Relaxed surfaces of HfC5W4 (R3m)

Miller indices refer to the conventional cell with roughly a = 3.0 Å, c = 42.4 Å. A slab's termination, or an adsorbate's site, needn't be the most stable one. Unless it was free, the lattice is the bulk crystal's, which may come from another functional.

A (01-12) slab (50 C, 10 Hf and 40 W atoms), relaxed in r2SCAN with the first 36 atoms held:
100
Lattice="5.9703 0 0 0 14.0961 0 0 0 27.8291" pbc="T T F"
C 0 3.305 11.609
C 2.985 3.305 11.609
W 1.493 10.38 11.612
W 4.478 10.38 11.612
C 0 6.078 11.951
C 2.985 6.078 11.951
Hf 1.493 13.242 11.965
Hf 4.478 13.242 11.965
C 0 8.861 12.294
C 2.985 8.861 12.294
C 0 11.605 12.632
C 2.985 11.605 12.632
W 0 1.674 13.145
W 2.985 1.674 13.145
W 0 4.473 13.49
W 2.985 4.473 13.49
C 1.493 0.313 13.845
C 4.478 0.313 13.845
W 0 7.27 13.834
W 2.985 7.27 13.834
C 1.493 2.989 14.175
C 4.478 2.989 14.175
W 0 10.064 14.178
W 2.985 10.064 14.178
C 1.493 5.762 14.517
C 4.478 5.762 14.517
Hf 0 12.926 14.531
Hf 2.985 12.926 14.531
C 1.493 8.545 14.86
C 4.478 8.545 14.86
C 1.493 11.289 15.197
C 4.478 11.289 15.197
W 1.493 1.358 15.711
W 4.478 1.358 15.711
W 1.493 4.157 16.055
W 4.478 4.157 16.055
W 2.991 2.399 8.152
W 5.964 2.399 8.152
C 1.493 0.984 8.439
C 4.478 1.029 8.509
W 2.989 5.111 8.542
W 5.966 5.111 8.542
C 4.478 11.909 8.523
W 3.003 7.859 8.896
W 5.952 7.859 8.896
C 1.493 3.659 9.128
C 4.478 3.667 9.13
Hf 3.009 13.625 9.146
Hf 5.947 13.625 9.146
W 0.017 10.603 9.19
W 2.968 10.603 9.19
C 1.493 6.397 9.475
C 4.478 6.388 9.484
C 1.493 9.107 9.768
C 4.478 9.15 9.815
C 1.493 11.959 9.918
C 4.478 11.964 10.072
W 1.493 1.99 10.552
W 4.478 1.988 10.553
W 1.493 4.783 10.971
W 4.478 4.786 10.979
C 0.004 0.595 11.169
C 2.981 0.595 11.169
W 1.493 7.574 11.32
W 4.478 7.576 11.326
W 4.478 6.968 16.347
W 1.493 6.965 16.351
C 0.002 14.08 16.454
C 2.983 14.08 16.454
C 0.001 2.675 16.696
C 2.984 2.675 16.696
W 1.493 9.775 16.748
W 4.478 9.773 16.744
C 2.988 5.467 17.018
C 5.967 5.467 17.018
Hf 1.493 12.635 17.214
Hf 4.478 12.63 17.176
C 2.993 8.258 17.347
C 5.963 8.258 17.347
C 0.011 11.003 17.871
C 2.974 11.003 17.871
W 2.986 1.027 18.35
W 5.969 1.027 18.35
W 2.986 3.848 18.549
W 5.969 3.848 18.548
W 0.015 6.632 18.855
W 2.97 6.632 18.855
C 1.493 2.359 19.006
C 4.478 2.356 19.011
C 1.492 13.741 19.228
C 4.478 13.736 19.22
C 1.492 5.191 19.308
C 4.478 5.184 19.297
W 3.031 9.394 19.284
W 5.924 9.394 19.284
C 4.478 7.98 19.593
C 1.492 8.085 19.657
Hf 3.027 12.291 19.846
Hf 5.928 12.291 19.846
C 4.478 10.689 20.286

A (01-12) slab (25 C, 5 Hf and 20 W atoms), relaxed in r2SCAN with the first 18 atoms held:
50
Lattice="2.9851 0 0 0 14.0961 0 0 0 27.3159" pbc="T T F"
C 0 6.078 11.438
Hf 1.493 13.242 11.452
C 0 8.861 11.781
C 0 11.605 12.118
W 0 1.674 12.632
W 0 4.473 12.976
C 1.493 0.313 13.332
W 0 7.27 13.321
C 1.493 2.989 13.662
W 0 10.064 13.665
C 1.493 5.762 14.003
Hf 0 12.926 14.018
C 1.493 8.545 14.346
C 1.493 11.289 14.684
W 1.493 1.358 15.197
W 1.493 4.157 15.542
W 1.493 6.954 15.887
C 0 14.094 15.898
W 0 2.422 7.604
C 1.493 1.029 7.95
W 0 5.131 8.078
W 0 7.914 8.364
C 1.493 3.668 8.608
Hf 0 13.681 8.676
W 0 10.629 8.759
C 1.493 6.419 8.961
C 1.493 9.134 9.322
C 1.493 12.003 9.284
W 1.493 1.992 10.028
W 1.493 4.784 10.472
C 0 0.596 10.658
W 1.493 7.576 10.812
C 0 3.278 11.119
W 1.493 10.359 11.129
C 0 2.677 16.187
W 1.493 9.771 16.231
C 0 5.455 16.522
Hf 1.493 12.639 16.695
C 0 8.248 16.854
C 0 11.001 17.306
W 0 1.031 17.813
W 0 3.838 18.049
W 0 6.645 18.383
C 1.493 2.371 18.493
C 1.493 13.782 18.675
C 1.493 5.167 18.812
W 0 9.449 18.781
C 1.493 7.971 19.117
Hf 0 12.292 19.394
C 1.493 10.697 19.673

A (01-15) slab (25 C, 5 Hf and 20 W atoms), relaxed in r2SCAN with the first 20 atoms held:
50
Lattice="2.9851 0 0 1.4926 14.6388 0 0 0 27.7587" pbc="T T F"
W 1.493 7.408 11.629
W 1.493 13.207 11.611
C 2.985 5.794 12.033
C 2.985 11.745 12.063
W 2.985 1.264 12.441
Hf 1.493 10.164 12.477
C 2.985 8.435 12.847
C 2.985 14.321 12.856
W 2.985 3.956 13.271
C 1.493 2.353 13.678
W 2.985 6.647 14.099
W 2.985 12.446 14.082
C 1.493 5.033 14.504
C 1.493 10.984 14.533
W 1.493 0.503 14.912
Hf 2.985 9.403 14.948
C 1.493 7.674 15.317
C 1.493 13.561 15.327
W 1.493 3.196 15.741
C 2.985 1.592 16.149
W 2.985 2.616 7.777
C 1.493 1.2 8.074
W 2.985 5.333 8.519
C 1.493 3.824 8.862
W 2.985 14.048 9.191
W 2.985 8.07 9.277
C 1.493 12.589 9.385
C 1.493 6.501 9.61
Hf 2.985 11.047 9.873
W 1.493 2.024 10.077
C 1.493 9.232 10.247
C 2.985 0.414 10.453
W 1.493 4.698 10.865
C 2.985 3.111 11.27
W 1.493 11.693 16.541
W 1.493 5.9 16.564
C 2.985 4.29 16.926
C 2.985 10.177 17.023
W 1.493 14.387 17.411
Hf 1.493 8.607 17.541
C 2.985 6.912 17.829
C 2.985 12.711 17.8
W 2.985 2.481 18.156
C 1.493 0.891 18.294
W 2.985 10.84 18.933
W 2.985 5.173 19.018
C 1.493 3.639 19.119
C 1.493 9.642 19.67
C 1.493 6.314 20.071
Hf 2.985 7.883 20.12

A (10-11) slab (20 C, 4 Hf and 16 W atoms), relaxed in r2SCAN with the first 15 atoms held:
40
Lattice="2.9851 0 0 -1.4926 14.0169 0 0 0 25.1555" pbc="T T F"
Hf 1.493 0.254 11.026
W 0 11.392 11.203
W 0 8.582 11.376
W 0 5.77 11.549
W 0 2.955 11.723
C 1.493 12.783 11.981
C 1.493 10.024 12.151
C 1.493 7.225 12.323
C 1.493 4.437 12.495
C 1.493 1.746 12.661
Hf 0 0.412 13.606
W 1.493 11.551 13.783
W 1.493 8.741 13.956
W 1.493 5.929 14.13
W 1.493 3.114 14.303
C 1.493 2.001 7.472
Hf 0 0.437 7.998
C 0 12.782 8.288
W 1.493 11.458 8.79
W 1.493 8.56 8.941
W 1.493 5.71 9.108
W 1.493 2.799 9.169
C 0 9.9 9.616
C 0 4.349 9.821
C 0 7.133 9.782
C 0 1.541 9.987
C 0 12.961 14.574
C 0 10.174 14.671
C 0 7.366 14.853
C 0 4.578 15.042
C 0 1.888 15.314
W 0 11.722 16.323
Hf 1.493 0.584 16.479
W 0 8.92 16.463
W 0 6.148 16.657
W 0 3.393 16.823
C 1.493 10.318 16.954
C 1.493 13.092 16.953
C 1.493 7.501 17.157
C 1.493 4.637 17.35

A (01-18) slab (25 C, 5 Hf and 20 W atoms), relaxed in r2SCAN with the first 20 atoms held:
50
Lattice="2.9851 0 0 0 15.5967 0 0 0 25.8119" pbc="T T F"
W 0 9.682 10.891
W 1.493 0.285 11.064
C 1.493 8.167 11.105
C 0 14.234 11.213
Hf 0 6.54 11.264
C 1.493 4.775 11.355
W 0 12.212 12.138
W 1.493 2.811 12.309
C 1.493 10.585 12.297
C 0 1.153 12.452
W 1.493 8.54 13.21
C 0 7.024 13.424
W 0 14.739 13.383
C 1.493 13.091 13.532
Hf 1.493 5.397 13.583
C 0 3.632 13.674
W 1.493 11.069 14.457
W 0 1.668 14.628
C 0 9.442 14.616
C 1.493 0.01 14.771
W 0 14.288 7.701
W 1.493 4.794 7.839
C 1.493 12.822 7.804
C 0 3.339 7.971
C 0 9.394 8.597
W 1.493 10.875 8.639
W 0 1.361 8.817
Hf 1.493 7.776 8.829
C 0 5.917 8.935
C 1.493 15.353 8.91
W 1.493 13.348 9.889
W 0 3.931 10.04
C 0 11.687 10.036
C 1.493 2.236 10.168
W 0 7.413 15.513
W 1.493 13.649 15.637
C 1.493 5.84 15.754
C 0 11.976 15.783
C 1.493 2.459 16.026
Hf 0 4.196 16.016
W 0 9.934 16.752
C 1.493 8.276 16.899
W 1.493 0.551 16.964
C 0 14.456 17.028
W 1.493 6.192 17.743
W 0 12.499 17.794
C 1.493 11.101 17.851
C 0 1.529 18.115
C 0 4.894 18.282
Hf 1.493 3.086 18.439

A (0 1 -1 11) slab (25 C, 5 Hf and 20 W atoms), relaxed in r2SCAN with the first 20 atoms held:
50
Lattice="2.9851 0 0 1.4926 16.8992 0 0 0 25.2189" pbc="T T F"
C 1.493 5.066 10.623
Hf 2.985 6.827 10.776
C 1.493 8.46 10.841
W 2.985 9.991 10.837
C 2.985 1.328 11.213
W 1.493 2.99 11.298
C 2.985 14.455 11.78
W 1.493 16.108 11.859
C 1.493 10.692 12.353
W 2.985 12.325 12.419
C 2.985 3.616 12.763
Hf 1.493 5.377 12.916
C 2.985 7.01 12.981
W 1.493 8.54 12.977
W 2.985 1.539 13.438
C 2.985 16.777 13.353
C 1.493 13.005 13.921
W 2.985 14.658 14
C 2.985 9.242 14.494
W 1.493 10.875 14.559
C 1.493 0.327 7.661
W 2.985 1.768 7.741
C 1.493 13.609 8.18
W 2.985 15.093 8.266
Hf 1.493 8.307 8.534
C 2.985 9.992 8.524
C 2.985 6.5 8.565
W 1.493 11.476 8.76
C 1.493 2.775 9.032
W 2.985 4.503 9.156
C 1.493 15.833 9.712
W 1.493 0.608 9.785
C 2.985 12.095 10.252
W 1.493 13.755 10.329
C 1.493 2.162 14.98
Hf 2.985 3.88 15.132
C 1.493 5.533 15.121
W 2.985 7.105 15.111
C 1.493 15.354 15.447
W 1.493 0.125 15.561
C 2.985 11.52 16.041
W 1.493 13.195 16.11
C 1.493 7.912 16.575
W 2.985 9.442 16.567
C 2.985 0.673 17.094
W 1.493 5.57 17.13
Hf 1.493 2.411 17.368
C 2.985 14.158 17.366
C 2.985 4.147 17.477
W 1.493 15.55 17.523
